Relaxed crystal structures

KTlI2 (I41/amd), relaxed in r2SCAN:
{"group": "I4_1/amd", "origin": 2, "cell": {"a": 7.065, "c": 14.17}, "sites": [["K", "4a", 0, 0.75, 0.125], ["Tl", "4b", 0, 0.25, 0.375], ["I", "8e", 0, 0.25, 0.1248]]}

RbTlI2 (I41/amd), relaxed in r2SCAN:
{"group": "I4_1/amd", "origin": 2, "cell": {"a": 7.22, "c": 14.468}, "sites": [["Rb", "4a", 0, 0.75, 0.125], ["Tl", "4b", 0, 0.25, 0.375], ["I", "8e", 0, 0.25, 0.1306]]}

TlAuI2 (I41/amd), relaxed in r2SCAN:
{"group": "I4_1/amd", "origin": 2, "cell": {"a": 7.168, "c": 12.063}, "sites": [["Au", "4a", 0, 0.75, 0.125], ["Tl", "4b", 0, 0.25, 0.375], ["I", "8e", 0, 0.25, 0.0917]]}

CsAuI2 (I41/amd), relaxed in r2SCAN:
{"group": "I4_1/amd", "origin": 2, "cell": {"a": 7.766, "c": 12.718}, "sites": [["Au", "4a", 0, 0.75, 0.125], ["Cs", "4b", 0, 0.25, 0.375], ["I", "8e", 0, 0.25, 0.078]]}

Tl2IBr (I41/amd), relaxed in r2SCAN:
{"group": "I4_1/amd", "origin": 2, "cell": {"a": 6.894, "c": 13.711}, "sites": [["I", "4a", 0, 0.75, 0.125], ["Br", "4b", 0, 0.25, 0.375], ["Tl", "8e", 0, 0.25, 0.135]]}
